Rb2CuP (Cmcm)

Rb2CuP was modelled from Na2AgP (Cmcm; itself a constructed crystal) by replacing Na by Rb, then replacing Ag by Cu.

Method
VASP relaxed the cell in HSE06, with PBE PAW potentials (P, Cu, Rb_sv), a 500 eV cutoff, Gaussian smearing of 0.02 eV, 25% exact exchange screened at 0.2 1/Å, and energies, forces and stresses corrected to twice the k-points along each axis by r2SCAN's change. That geometry also served for MS-B86bl (VASP). A copy was also relaxed with r2SCAN (VASP) and the machine-learned potential PET-OMAD-S.

Computing times, on virtual CPUs of a shared Intel Xeon server
Method | k-points | One run
HSE06 (VASP) | 3×3×3 | 5.8 min on 6 CPUs
r2SCAN (VASP) | 4×4×4 | 6.3 min on 2 CPUs
MS-B86bl (VASP) | 4×4×4 | 11 min on 1 CPU
mBJ (VASP) | 4×4×4 | 23 min on 1 CPU
M08-HX (VASP) | 2×2×2 | 6 min on 1 CPU
PET-OMAD-S | n/a | under 1 s on 1 CPU
One run is the wall time to compute the 8-atom cell from scratch, at fixed geometry with those k-points, plus any analysis of its bands, orbitals and charges, which differs between methods. Semilocal runs correct the energies, forces and stresses of HSE06 (VASP) for a coarse k-mesh, and a single run's time leaves them out.

The formation energy's elemental references include orthorhombic P. MS-B86bl is a meta-GGA “made simple”, meant for molecules on metals. MS-B86bl typically makes a semiconductor's gap 0.8 eV too narrow. The HSE06 k-mesh is coarse, which can put its gap about 0.05 eV off.

Structure
Orthorhombic, Cmcm (No. 63), with a = 10.402 Å, b = 7.530 Å, c = 6.082 Å
Rb 8g (0.1674, 0.353, 1/4)
P 4c (0, 0.220, 3/4)
Cu 4a (0, 0, 0)

Properties
Property | Method and value
Band gap (eV) | HSE06 gives 1.86, r2SCAN gives 1.37, MS-B86bl gives 1.37
Formation energy (eV/atom) | HSE06 gives −0.339, r2SCAN gives −0.395, PET-OMAD-S gives −0.276
Volume per atom (Å³) | HSE06 gives 29.77, r2SCAN gives 29.24, PET-OMAD-S gives 28.26
Harmonic-mean electron mass (m_e) | r2SCAN gives 0.441
Harmonic-mean hole mass (m_e) | r2SCAN gives 1.77

In HSE06 the gap is direct; the valence edge is mainly P p and Cu d. M08-HX typically makes a semiconductor's gap 2.1 eV too wide. The hybrid M08-HX in the program VASP disagrees on the band gap, giving 3.35 eV. Local-orbital PBEsol in the program SIESTA disagrees on the harmonic-mean electron mass, giving 0.286 m_e.

Stability
At 0 K, PET-OMAD-S finds almost no stiffness against one strain.